Relaxed structures from a DFT study of these cases:
- an In vacancy near the interface of amorphous Al2O3 on amorphous In3GaZn2O8
- an In vacancy with added 3 H near the interface of amorphous Al2O3 on amorphous In3GaZn2O8

They can include metastable forms and reference structures, such as a clean host or a free molecule. Learned potentials proposed many of the starting structures, and made any amorphous part.

A periodic cell (Al52Ga10H3In29O158Zn20), relaxed in r2SCAN:
272
Lattice="11 0 0 0 11 0 0 0 26.1985" pbc="T T T"
O 7.54 9.482 0.238
O 0.333 10.07 0.208
In 8.238 3.529 0.401
In 2.556 3.762 0.636
O 5.544 7.17 0.617
Zn 6.936 0.24 0.822
Zn 3.592 0.35 0.775
O 9.217 5.198 1.018
Ga 5.731 5.281 1.046
O 5.974 3.2 1.147
In 3.469 7.467 1.103
In 9.386 9.103 1.09
O 1.312 7.732 1.159
O 3.853 5.232 1.41
In 0.086 6.032 1.433
Zn 0.049 2.456 1.62
O 9.183 2.258 1.72
O 3.266 9.684 1.74
O 3.285 2.055 1.903
Zn 1.332 9.711 1.961
O 1.032 4.016 2.272
O 5.843 0.124 2.431
O 9.424 7.505 2.437
O 0.863 0.816 2.544
O 8.839 10.53 2.569
Zn 8.448 5.737 2.728
In 5.329 2.133 2.795
O 6.514 5.644 2.759
O 3.922 7.274 3.167
Zn 4.124 5.203 3.415
Ga 10.328 0.119 3.468
Ga 2.334 1.565 3.467
Zn 8.861 2.743 3.547
O 0.546 6.537 3.638
O 0.232 9.461 3.632
In 4.269 9.471 3.581
O 7.154 1.978 3.943
O 9.429 4.52 4.028
O 4.703 3.539 4.197
Ga 10.159 7.756 4.159
O 6.143 8.932 4.2
In 7.256 10.709 4.165
O 3.542 0.395 4.269
In 0.635 4.46 4.33
Zn 2.294 7.146 4.289
O 10.029 1.492 4.601
In 6.405 6.899 4.586
O 2.653 5.316 4.822
O 1.759 2.601 4.878
O 8.515 7.143 5.052
O 2.937 8.729 5.229
Zn 1.163 9.5 5.379
In 6.316 2.889 5.638
O 8.783 10.145 5.63
O 6.828 5.005 5.694
O 10.811 8.136 5.928
Zn 4.303 0.541 6.042
O 6.324 0.508 5.99
In 8.942 5.013 6.082
In 3.143 3.929 6.19
O 0.097 4.867 6.323
O 5.182 6.98 6.311
In 9.168 1.04 6.472
Zn 1.198 1.606 6.522
O 4.504 2.418 6.611
O 8.156 2.958 6.728
In 8.813 8.417 6.938
O 1.212 10.674 6.859
Zn 0.367 6.599 7.079
In 3.86 8.265 7.15
Zn 5.857 5.502 7.342
O 10.634 1.938 7.54
O 4.289 10.324 7.582
O 2.113 2.9 7.718
O 9.35 6.443 7.678
O 1.764 7.783 7.886
In 6.427 10.753 8.013
O 4.182 4.772 8.142
O 7.162 8.761 8.215
Ga 0.919 9.491 8.21
O 8.352 0.565 8.371
In 3.999 2.624 8.703
In 7.802 2.766 8.84
O 10.172 9.184 8.816
O 5.941 1.743 8.871
O 6.866 4.778 8.885
In 0.37 3.065 9.073
Zn 8.604 5.639 9.289
O 4.26 8.118 9.291
O 9.451 3.872 9.701
O 1.77 9.732 9.841
In 3.891 10.215 9.771
Zn 2.351 7.579 9.861
O 3.184 1.163 9.964
In 9.291 0.047 10.13
In 4.982 5.191 10.119
In 6.459 8.258 10.238
O 5.971 10.351 10.24
O 10.795 1.416 10.414
O 1.816 3.763 10.387
Ga 10.196 8.054 10.364
O 8.572 7.207 10.463
Zn 1.435 0.5 10.662
O 4.645 3.242 10.741
O 0.621 6.957 10.653
Zn 5.96 1.593 10.879
O 7.957 1.627 10.864
O 3.226 6.234 11.085
O 6.123 6.45 11.183
Ga 2.991 2.766 11.55
O 9.908 9.537 11.53
In 9.284 2.875 11.823
In 1.368 5.283 11.846
H 3.663 6.654 11.843
O 3.661 9.628 11.955
Zn 7.883 6.293 12.116
H 4.34 8.924 12.067
O 2.104 1.302 12.314
O 10.854 3.947 12.466
O 8.039 4.463 12.637
O 6.105 8.656 12.566
O 5.332 1.285 12.699
Zn 5.737 10.472 12.77
O 2.868 4.08 12.853
O 10.034 1.369 13.321
Ga 9.926 8.962 13.295
O 8.677 7.574 13.458
H 4.507 7.668 13.524
Ga 0.857 1.425 13.617
In 2.464 9.413 13.625
O 0.644 8.335 13.716
O 3.619 7.518 13.899
O 0.873 5.647 14.011
Ga 5.901 2.078 14.226
Al 10.958 4.182 14.193
O 5.715 3.916 14.258
Al 7.572 4.187 14.307
Zn 3.915 4.574 14.262
O 7.711 2.393 14.526
In 7.062 8.446 14.473
O 1.352 10.914 14.552
O 6.421 10.432 14.677
O 0.938 2.848 14.773
O 9.454 9.915 14.818
Al 0.707 7.062 14.949
O 9.468 4.456 15.137
In 9.17 1.052 15.229
O 7.3 5.689 15.356
O 3.066 9.33 15.67
O 5.262 1.55 15.933
O 4.062 5.745 15.873
O 10.206 7.241 15.874
Al 3.671 7.612 15.864
O 5.618 7.66 15.908
Al 8.956 5.981 16.003
O 1.959 6.872 16.134
Al 1.837 10.492 16.249
Al 6.181 0.046 16.287
O 3.003 3.503 16.315
Al 9.752 8.954 16.302
Al 5.779 5.822 16.376
Al 1.251 2.627 16.54
O 8.076 8.416 16.579
O 10.405 2.037 16.728
Al 2.386 5.172 16.663
O 7.859 0.36 16.81
O 2.075 1.107 16.864
O 0.294 9.7 16.921
Al 4.535 2.848 16.952
O 0.643 4.33 17.017
O 5.731 4.165 17.222
Al 9.778 3.595 17.341
O 5.497 9.828 17.367
Al 6.547 8.266 17.46
O 8.878 5.176 17.581
O 8.04 2.881 17.805
O 3.851 7.742 17.843
O 6.598 6.41 17.951
Al 7.253 4.438 18.122
O 2.602 10.231 18.194
Al 7.919 1.23 18.343
Al 4.102 9.393 18.343
O 2.536 5.319 18.42
O 4.205 2.015 18.451
Al 2.539 1.117 18.699
Al 0.832 9.623 18.657
O 1.434 2.584 18.751
Al 2.7 6.967 18.942
Al 1.09 4.388 19.051
O 1.317 8.005 19.147
O 6.465 0.613 19.159
O 10.203 3.509 19.154
O 6.814 8.562 19.224
O 10.143 9.113 19.264
O 9.324 0.897 19.37
O 0.031 5.775 19.437
O 0.8 0.223 19.524
Al 10.882 1.865 19.493
Al 7.191 6.829 19.678
O 7.474 4.751 19.87
Al 9.419 5.054 19.921
Al 10.645 7.456 19.899
Al 5.064 1.559 19.966
O 8.903 6.828 20.017
O 4.52 9.374 20.133
Al 6.367 10.011 20.28
Al 9.459 10.366 20.26
O 3.329 0.894 20.4
O 3.413 6.801 20.542
O 1.823 4.325 20.877
O 5.91 6.417 20.86
O 5.891 2.854 20.965
O 7.953 10.229 21.069
O 0.434 1.921 21.239
Al 6.114 4.66 21.31
Al 4.806 7.786 21.299
Al 0.945 0.21 21.437
O 5.548 0.384 21.38
O 2.057 9.835 21.535
Al 3.775 10.498 21.481
O 9.808 4.659 21.613
Al 2.917 5.512 21.63
O 0.122 7.455 21.615
O 10.402 10.425 21.725
O 6.147 8.806 21.966
Al 1.349 3.114 22.07
O 4.338 4.596 22.198
Al 6.483 1.697 22.302
Al 1.671 8.171 22.385
Al 0.077 5.776 22.509
O 3.598 8.288 22.582
O 8.146 2.3 22.685
Al 7.53 9.593 22.659
O 7.155 4.868 22.823
O 1.857 6.317 22.79
O 2.736 2.429 22.996
Al 8.791 4.101 22.958
O 0.607 4.058 23.317
O 3.954 10.928 23.293
O 0.99 0.431 23.422
Al 10.433 10.024 23.425
Al 4.116 3.417 23.507
O 8.956 8.922 23.472
O 6.998 0.097 23.566
O 5.56 2.401 23.684
O 9.793 5.906 23.763
Al 2.621 0.874 23.874
O 0.714 8.816 23.86
O 4.965 6.439 24.079
Al 6.517 5.769 24.23
Al 4.102 7.907 24.213
Al 8.518 1.517 24.262
Al 9.213 7.396 24.417
Al 5.381 10.806 24.352
O 9.81 0.338 24.568
O 9.312 3.372 24.593
O 7.514 7.128 24.833
O 5.343 9.101 24.817
Al 0.043 3.861 24.954
O 3.981 3.4 25.291
O 2.776 8.045 25.348
Al 0.505 0.615 25.37
O 2.324 0.627 25.553
Al 5.658 2.59 25.591
O 6.566 4.616 25.574
Al 0.98 8.411 25.625
O 7.436 1.792 25.656
O 5.16 0.77 25.831
O 10.223 7.774 25.807
Al 6.511 8.22 25.825
O 0.43 2.343 25.857
O 0.989 4.964 25.962

A periodic cell (Al52Ga10H3In29O158Zn20, charge +1, net moment 1 μB), relaxed in r2SCAN:
272
Lattice="11 0 0 0 11 0 0 0 26.1985" pbc="T T T"
O 0.329 10.071 0.216
O 7.535 9.472 0.255
In 8.256 3.512 0.387
In 2.556 3.757 0.648
O 5.553 7.158 0.648
Zn 6.922 0.236 0.801
Zn 3.585 0.348 0.768
O 9.213 5.182 1.031
Ga 5.734 5.264 1.064
In 3.475 7.458 1.115
In 9.399 9.125 1.073
O 5.969 3.193 1.167
O 1.323 7.737 1.171
O 3.854 5.223 1.439
In 0.077 6.043 1.403
Zn 0.064 2.415 1.623
O 9.195 2.242 1.714
O 3.273 9.689 1.748
O 3.297 2.041 1.919
Zn 1.337 9.722 1.958
O 1.051 3.969 2.283
O 5.861 0.111 2.44
O 9.439 7.504 2.403
O 0.875 0.796 2.595
O 8.862 10.538 2.567
Zn 8.448 5.741 2.726
In 5.328 2.124 2.807
O 6.515 5.633 2.79
O 3.945 7.278 3.186
Zn 4.127 5.198 3.436
Ga 10.326 0.098 3.523
Ga 2.356 1.555 3.481
Zn 8.885 2.746 3.523
O 0.574 6.513 3.614
O 0.243 9.442 3.628
In 4.281 9.484 3.572
O 7.173 1.992 3.938
O 9.451 4.516 4.027
Ga 10.198 7.743 4.099
In 7.269 10.701 4.113
O 4.709 3.533 4.231
O 3.618 0.43 4.288
In 0.659 4.448 4.316
Zn 2.311 7.141 4.289
O 6.126 8.954 4.288
O 10.057 1.517 4.63
In 6.397 6.901 4.587
O 1.793 2.59 4.907
O 2.654 5.307 4.855
O 8.536 7.124 5
O 2.919 8.766 5.209
Zn 1.152 9.513 5.383
O 8.877 10.139 5.5
In 6.343 2.918 5.625
O 6.854 5.01 5.732
O 10.856 8.086 5.881
O 6.462 0.568 6.02
Zn 4.381 0.55 6.058
In 8.969 5.032 6.053
In 3.171 3.903 6.208
O 0.128 4.819 6.336
O 5.103 6.891 6.256
In 9.056 1.018 6.411
Zn 1.174 1.622 6.506
O 4.561 2.419 6.664
O 8.194 2.989 6.76
In 8.905 8.413 6.813
O 1.046 10.723 6.849
Zn 0.417 6.573 7.06
In 3.888 8.289 7.084
O 10.555 2.131 7.446
Zn 5.839 5.483 7.355
O 9.397 6.443 7.641
O 4.341 10.321 7.581
O 2.119 2.832 7.752
O 1.781 7.799 7.84
O 7.155 8.748 7.873
In 6.45 10.784 8.024
O 4.191 4.74 8.188
Ga 0.941 9.513 8.217
O 8.407 0.563 8.354
In 4.039 2.606 8.752
O 10.189 9.18 8.782
In 7.824 2.791 8.868
O 6.876 4.858 8.949
O 5.999 1.74 8.957
In 0.44 3.124 9.13
Zn 8.71 5.609 9.246
O 4.354 8.011 9.173
O 9.497 3.856 9.711
In 6.563 8.108 9.75
Zn 2.346 7.565 9.794
O 1.864 9.654 9.807
In 4.015 10.074 9.912
O 3.388 1.076 9.986
O 0.042 1.212 9.985
In 9.348 0.07 10.132
In 4.961 5.267 10.171
O 6.145 10.142 10.172
Ga 10.219 8.084 10.332
O 1.885 3.862 10.39
O 8.586 7.226 10.36
O 0.599 6.936 10.602
Zn 1.651 0.447 10.661
O 8.03 1.645 10.846
O 4.671 3.308 10.786
Zn 5.978 1.567 10.93
O 3.222 6.334 11.1
O 6.117 6.663 11.167
O 9.951 9.562 11.503
Ga 3.024 2.886 11.607
H 3.6 6.836 11.841
In 1.351 5.351 11.867
In 9.149 2.946 11.96
O 3.62 9.827 12.005
Zn 7.93 6.397 12.064
O 2.034 1.464 12.246
H 5.822 7.71 12.275
O 10.827 3.954 12.424
O 7.93 4.569 12.581
O 5.368 1.223 12.688
O 2.865 4.196 12.884
Zn 5.297 10.301 12.916
O 5.773 8.366 13.023
O 10.012 1.351 13.256
Ga 9.913 9.037 13.29
O 8.609 7.706 13.369
Ga 0.836 1.437 13.596
H 4.385 7.718 13.606
In 2.439 9.357 13.568
O 0.589 8.35 13.723
O 0.816 5.685 13.986
O 3.499 7.433 13.953
Ga 5.886 2.102 14.179
O 5.689 3.947 14.233
Al 10.936 4.204 14.159
Al 7.522 4.264 14.277
Zn 3.933 4.74 14.261
O 7.717 2.445 14.389
O 1.334 10.922 14.497
In 7.106 8.448 14.633
O 0.895 2.864 14.748
O 6.314 10.396 14.653
O 9.405 9.941 14.834
O 9.402 4.508 14.998
Al 0.668 7.082 14.959
In 9.126 1.087 15.201
O 7.268 5.752 15.358
O 3.027 9.333 15.652
O 10.134 7.259 15.85
O 5.24 1.582 15.884
O 4.035 5.759 15.941
Al 3.613 7.618 15.898
Al 8.95 5.94 15.989
O 5.581 7.675 15.992
O 1.896 6.856 16.164
Al 1.804 10.504 16.203
Al 6.11 0.053 16.259
O 2.959 3.508 16.33
Al 9.73 8.978 16.326
Al 5.757 5.856 16.43
Al 1.22 2.636 16.517
O 8.044 8.498 16.646
O 10.357 2.048 16.691
Al 2.345 5.168 16.693
O 7.788 0.408 16.761
O 2.029 1.11 16.846
Al 4.512 2.866 16.933
O 0.279 9.704 16.911
O 0.593 4.318 17.025
O 5.727 4.171 17.218
Al 9.761 3.558 17.424
O 5.461 9.858 17.394
O 8.863 5.137 17.549
Al 6.506 8.289 17.515
O 8.02 2.87 17.847
O 3.804 7.759 17.868
O 6.604 6.41 17.988
Al 7.239 4.434 18.142
O 2.574 10.248 18.198
Al 7.889 1.208 18.337
O 4.197 2.007 18.424
O 2.503 5.314 18.445
Al 4.067 9.409 18.368
Al 2.526 1.12 18.684
Al 0.816 9.624 18.653
O 1.405 2.57 18.768
Al 2.673 6.965 18.966
Al 1.076 4.374 19.092
O 6.452 0.603 19.178
O 10.183 3.491 19.207
O 1.295 8.007 19.162
O 6.789 8.562 19.263
O 10.12 9.1 19.252
O 9.308 0.875 19.353
O 0.772 0.206 19.55
Al 10.868 1.843 19.532
O 0.006 5.761 19.456
Al 7.183 6.829 19.709
O 7.473 4.752 19.889
Al 10.634 7.452 19.915
Al 5.049 1.562 19.956
Al 9.404 5.05 19.976
O 8.893 6.825 20.049
O 4.502 9.379 20.154
Al 6.351 10.018 20.309
Al 9.448 10.351 20.263
O 3.326 0.899 20.386
O 3.399 6.796 20.557
O 1.815 4.313 20.895
O 5.899 6.417 20.885
O 5.871 2.862 20.958
O 7.946 10.225 21.086
O 0.421 1.905 21.267
Al 6.098 4.662 21.33
Al 4.791 7.789 21.312
O 5.536 0.395 21.397
Al 0.928 0.192 21.455
Al 3.766 10.514 21.485
Al 2.908 5.507 21.648
O 0.121 7.445 21.629
O 2.059 9.836 21.556
O 9.802 4.646 21.653
O 10.389 10.401 21.734
O 6.13 8.813 21.987
Al 1.346 3.099 22.089
O 4.329 4.593 22.219
Al 6.46 1.715 22.293
Al 1.672 8.161 22.399
Al 0.078 5.767 22.54
O 3.589 8.266 22.601
O 8.129 2.282 22.69
Al 7.529 9.578 22.672
O 7.148 4.854 22.838
O 1.853 6.307 22.811
O 2.737 2.411 23.005
Al 8.775 4.067 22.976
O 0.619 4.048 23.336
O 3.951 10.915 23.304
O 0.977 0.421 23.438
Al 10.423 9.999 23.434
Al 4.105 3.411 23.522
O 8.95 8.898 23.486
O 7.01 0.085 23.595
O 5.553 2.399 23.693
O 9.811 5.894 23.801
Al 2.615 0.858 23.882
O 0.716 8.808 23.872
O 4.966 6.426 24.117
Al 6.517 5.754 24.249
Al 4.104 7.896 24.227
Al 8.468 1.448 24.253
Al 9.214 7.38 24.438
Al 5.378 10.793 24.36
O 9.793 0.31 24.575
O 9.306 3.36 24.602
O 5.344 9.09 24.834
O 7.518 7.107 24.859
Al 0.034 3.855 24.962
O 3.975 3.393 25.307
Al 0.493 0.611 25.36
O 2.782 8.042 25.365
O 2.314 0.62 25.561
Al 5.656 2.593 25.602
O 6.562 4.593 25.587
Al 0.99 8.409 25.633
O 7.426 1.78 25.667
O 5.157 0.763 25.838
O 10.235 7.764 25.821
Al 6.511 8.204 25.84
O 0.425 2.334 25.862
O 0.986 4.953 25.977

A periodic cell (Al52Ga10H3In29O158Zn20), relaxed in r2SCAN:
272
Lattice="11 0 0 0 11 0 0 0 26.1985" pbc="T T T"
O 7.543 9.48 0.244
O 0.331 10.071 0.208
In 8.231 3.527 0.403
O 5.537 7.165 0.612
In 2.553 3.751 0.653
Zn 6.954 0.246 0.825
Zn 3.596 0.347 0.78
O 9.22 5.192 1.004
Ga 5.726 5.277 1.05
In 3.466 7.465 1.109
In 9.399 9.12 1.083
O 5.972 3.196 1.153
O 1.316 7.738 1.158
O 3.85 5.226 1.418
In 0.088 6.033 1.422
Zn 0.045 2.413 1.638
O 9.175 2.248 1.707
O 3.27 9.684 1.744
O 3.287 2.043 1.914
Zn 1.335 9.735 1.961
O 1.033 3.978 2.272
O 5.851 0.124 2.428
O 9.452 7.497 2.399
O 0.862 0.792 2.58
O 8.849 10.54 2.561
Zn 8.453 5.744 2.713
In 5.326 2.129 2.8
O 6.523 5.648 2.753
O 3.944 7.274 3.166
Zn 4.132 5.204 3.423
Ga 10.309 0.096 3.534
Ga 2.34 1.553 3.481
Zn 8.868 2.755 3.527
O 0.577 6.515 3.607
O 0.237 9.445 3.622
In 4.285 9.477 3.575
O 7.164 1.987 3.939
O 9.442 4.529 4.011
Ga 10.202 7.739 4.109
In 7.259 10.723 4.149
O 4.721 3.543 4.199
O 6.157 8.943 4.205
O 3.574 0.404 4.28
In 0.652 4.441 4.321
Zn 2.316 7.134 4.289
O 10.052 1.542 4.596
In 6.411 6.908 4.578
O 2.659 5.304 4.822
O 1.784 2.597 4.894
O 8.543 7.155 4.995
O 2.946 8.738 5.205
Zn 1.177 9.505 5.364
O 8.882 10.203 5.524
In 6.322 2.915 5.621
O 6.854 5.027 5.687
O 10.859 8.108 5.884
O 6.345 0.517 5.987
Zn 4.307 0.539 6.071
In 8.965 5.031 6.056
In 3.146 3.937 6.22
O 0.117 4.862 6.311
O 5.135 6.947 6.259
In 9.154 1.083 6.457
Zn 1.215 1.594 6.524
O 4.533 2.421 6.623
O 8.145 2.989 6.747
In 8.899 8.449 6.814
O 1.251 10.667 6.846
Zn 0.406 6.589 7.08
In 3.866 8.285 7.116
Zn 5.858 5.511 7.33
O 10.644 1.927 7.529
O 9.38 6.47 7.633
O 4.289 10.333 7.638
O 2.137 2.864 7.743
O 1.786 7.784 7.879
O 7.155 8.77 7.897
In 6.413 10.788 8.011
O 4.178 4.77 8.098
Ga 0.968 9.498 8.213
O 8.34 0.582 8.351
In 4.039 2.636 8.711
O 10.185 9.238 8.757
O 5.946 1.734 8.949
In 7.77 2.814 8.851
O 6.85 4.867 8.913
In 0.387 3.001 9.088
Zn 8.672 5.621 9.225
O 4.343 8 9.196
O 9.467 3.866 9.69
In 6.526 8.127 9.775
O 1.828 9.696 9.836
Zn 2.376 7.507 9.868
In 3.956 10.127 9.925
O 3.264 1.175 10.034
In 9.3 0.093 10.106
In 4.804 5.385 10.109
O 6.078 10.154 10.189
O 8.541 7.236 10.346
Ga 10.156 8.116 10.292
O 10.876 1.354 10.415
O 1.791 3.747 10.41
O 0.519 6.971 10.549
O 4.651 3.36 10.735
Zn 1.521 0.419 10.752
O 7.972 1.676 10.844
Zn 5.971 1.676 10.944
O 3.118 6.197 11.072
O 6.104 6.635 11.154
Ga 3.006 2.716 11.433
O 9.882 9.563 11.495
In 1.286 5.376 11.738
In 9.262 2.922 11.83
Zn 7.888 6.328 12.032
O 3.586 9.883 12.012
O 2.084 1.421 12.347
H 3.531 4.869 12.343
H 5.766 7.675 12.253
O 10.839 4.014 12.422
O 7.976 4.505 12.595
O 5.371 1.21 12.683
O 3.052 4.163 12.826
Zn 5.316 10.279 12.845
O 5.748 8.354 12.989
O 10.015 1.425 13.322
Ga 9.892 8.982 13.263
O 8.594 7.645 13.365
H 4.247 7.585 13.529
Ga 0.831 1.421 13.628
In 2.443 9.359 13.581
O 0.582 8.334 13.701
O 0.925 5.643 13.982
O 3.412 7.463 14.026
Ga 5.905 2.035 14.193
O 5.671 3.882 14.242
Al 10.959 4.211 14.151
Al 7.519 4.209 14.272
O 7.699 2.415 14.495
Zn 3.847 4.4 14.54
O 1.3 10.902 14.536
In 7.079 8.422 14.591
O 6.332 10.39 14.639
O 0.975 2.895 14.732
O 9.406 9.914 14.807
Al 0.711 7.057 14.924
O 9.45 4.485 15.038
In 9.127 1.055 15.208
O 7.27 5.697 15.358
O 3.039 9.355 15.695
O 10.163 7.234 15.813
O 5.241 1.542 15.914
Al 3.612 7.625 15.9
O 4.027 5.764 15.979
Al 8.955 5.938 15.972
O 5.593 7.659 15.989
O 1.885 6.87 16.199
Al 1.801 10.504 16.224
Al 6.13 0.019 16.255
O 3.024 3.515 16.282
Al 9.746 8.948 16.286
Al 5.758 5.844 16.422
Al 1.212 2.624 16.502
O 8.063 8.449 16.622
O 10.386 2.053 16.675
Al 2.344 5.191 16.72
O 7.806 0.371 16.779
O 2.045 1.121 16.86
O 0.269 9.701 16.926
Al 4.552 2.83 16.965
O 0.646 4.307 17.033
O 5.734 4.155 17.226
Al 9.763 3.56 17.394
O 5.479 9.837 17.395
O 8.878 5.143 17.548
Al 6.527 8.271 17.503
O 8.032 2.864 17.829
O 3.813 7.753 17.879
O 6.611 6.392 17.984
Al 7.254 4.434 18.132
O 2.574 10.251 18.22
Al 7.891 1.205 18.337
Al 4.071 9.405 18.357
O 4.19 2.011 18.456
O 2.523 5.304 18.468
Al 2.522 1.115 18.709
Al 0.813 9.619 18.665
O 1.417 2.57 18.793
Al 2.681 6.964 18.975
Al 1.084 4.368 19.1
O 6.449 0.604 19.175
O 10.189 3.491 19.185
O 1.299 8.002 19.169
O 6.804 8.552 19.254
O 10.127 9.098 19.278
O 9.309 0.88 19.356
O 0.015 5.759 19.45
Al 10.868 1.848 19.535
O 0.77 0.21 19.554
Al 7.188 6.82 19.704
O 7.483 4.738 19.883
Al 10.637 7.446 19.917
Al 5.05 1.551 19.979
Al 9.412 5.043 19.962
O 8.898 6.815 20.046
O 4.508 9.372 20.147
Al 6.353 10.007 20.3
Al 9.451 10.358 20.269
O 3.321 0.89 20.409
O 3.401 6.794 20.569
O 1.808 4.32 20.91
O 5.901 6.404 20.873
O 5.883 2.847 20.97
O 7.944 10.229 21.08
O 0.415 1.911 21.273
Al 6.106 4.649 21.326
Al 4.8 7.78 21.313
O 5.538 0.379 21.395
Al 0.93 0.198 21.463
O 2.047 9.83 21.549
Al 3.763 10.491 21.494
O 9.815 4.641 21.64
O 0.122 7.437 21.631
Al 2.912 5.505 21.659
O 10.386 10.416 21.742
O 6.144 8.799 21.975
Al 1.338 3.102 22.1
O 4.332 4.582 22.212
Al 6.478 1.691 22.31
Al 1.669 8.166 22.4
Al 0.081 5.766 22.538
O 3.594 8.293 22.591
O 8.14 2.295 22.692
Al 7.525 9.587 22.669
O 7.152 4.862 22.831
O 1.857 6.313 22.819
O 2.732 2.418 23.009
Al 8.785 4.094 22.978
O 0.61 4.054 23.345
O 3.95 10.92 23.305
O 0.986 0.426 23.436
Al 10.419 10.01 23.441
Al 4.11 3.406 23.52
O 8.947 8.909 23.482
O 6.997 0.093 23.574
O 5.555 2.393 23.692
O 9.784 5.893 23.779
Al 2.619 0.865 23.888
O 0.712 8.814 23.866
O 4.963 6.44 24.067
Al 6.51 5.767 24.236
Al 4.105 7.91 24.22
Al 8.511 1.508 24.268
Al 9.207 7.385 24.43
Al 5.38 10.804 24.361
O 9.802 0.328 24.577
O 9.309 3.359 24.603
O 7.51 7.119 24.846
O 5.348 9.099 24.822
Al 0.037 3.854 24.978
O 3.975 3.392 25.302
Al 0.501 0.612 25.372
O 2.779 8.049 25.351
O 2.32 0.623 25.565
Al 5.653 2.586 25.599
O 6.554 4.609 25.574
Al 0.985 8.41 25.63
O 7.429 1.787 25.66
O 5.157 0.767 25.837
O 10.228 7.774 25.806
Al 6.513 8.219 25.835
O 0.427 2.334 25.869
O 0.992 4.96 25.972
